Relaxed structures: HfCu

In HfCu, a fraction x of the Cu atoms was replaced by Ag. Every composition used one cell of 12 atoms with 6 of these sites, and the atoms and the lattice relaxed.

HfCu (Cmme), relaxed in r2SCAN:
{"group": "Cmme", "cell": {"a": 4.601, "b": 4.609, "c": 6.293}, "sites": [["Cu", "4g", 0, 0.25, 0.4026], ["Hf", "4g", 0, 0.25, 0.8416]]}

HfCu (Cmme), relaxed in PBEsol:
{"group": "Cmme", "cell": {"a": 4.558, "b": 4.562, "c": 6.281}, "sites": [["Cu", "4g", 0, 0.25, 0.4031], ["Hf", "4g", 0, 0.25, 0.8419]]}

HfCu (Cmme), relaxed in HSE06:
{"group": "Cmme", "cell": {"a": 4.66, "b": 4.666, "c": 6.292}, "sites": [["Cu", "4g", 0, 0.25, 0.4017], ["Hf", "4g", 0, 0.25, 0.8433]]}

Hf3Cu2Ag (Cmm2), relaxed in PBEsol:
{"group": "Cmm2", "cell": {"a": 4.644, "b": 13.932, "c": 6.377}, "sites": [["Ag", "4e", 0, 0.3314, 0.5982], ["Cu", "2a", 0, 0, 0.6011], ["Cu", "2b", 0, 0.5, 0.3954], ["Cu", "4e", 0, 0.1621, 0.3895], ["Hf", "2a", 0, 0, 0.1617], ["Hf", "2b", 0, 0.5, 0.8518], ["Hf", "4e", 0, 0.163, 0.8536], ["Hf", "4e", 0, 0.3326, 0.1537]]}

Hf2CuAg (Cmm2), relaxed in r2SCAN:
{"group": "Cmm2", "cell": {"a": 4.717, "b": 4.718, "c": 6.479}, "sites": [["Ag", "2a", 0, 0, 0.6003], ["Cu", "2b", 0, 0.5, 0.3842], ["Hf", "2a", 0, 0, 0.1563], ["Hf", "2b", 0, 0.5, 0.8592]]}

Hf2CuAg (Cmm2), relaxed in PBEsol:
{"group": "Cmm2", "cell": {"a": 4.671, "b": 4.672, "c": 6.452}, "sites": [["Ag", "2b", 0, 0.5, 0.6], ["Cu", "2a", 0, 0, 0.3847], ["Hf", "2a", 0, 0, 0.8592], ["Hf", "2b", 0, 0.5, 0.1561]]}

Hf2CuAg (Cmm2), relaxed in HSE06:
{"group": "Cmm2", "cell": {"a": 4.751, "b": 4.752, "c": 6.512}, "sites": [["Ag", "2b", 0, 0.5, 0.6002], ["Cu", "2a", 0, 0, 0.3863], ["Hf", "2a", 0, 0, 0.8592], ["Hf", "2b", 0, 0.5, 0.1543]]}

Hf6CuAg5 (Cmm2), relaxed in PBEsol:
{"group": "Cmm2", "cell": {"a": 4.77, "b": 14.298, "c": 6.489}, "sites": [["Ag", "2a", 0, 0, 0.6066], ["Ag", "4e", 0, 0.1688, 0.3872], ["Ag", "4e", 0, 0.3382, 0.6111], ["Cu", "2b", 0, 0.5, 0.3799], ["Hf", "2a", 0, 0, 0.148], ["Hf", "2b", 0, 0.5, 0.8573], ["Hf", "4e", 0, 0.1676, 0.8595], ["Hf", "4e", 0, 0.3366, 0.1462]]}

HfAg (P4/nmm), relaxed in HSE06:
{"group": "P4/nmm", "origin": 2, "cell": {"a": 3.434, "c": 6.65}, "sites": [["Ag", "2c", 0.25, 0.25, 0.3862], ["Hf", "2c", 0.25, 0.25, 0.859]]}
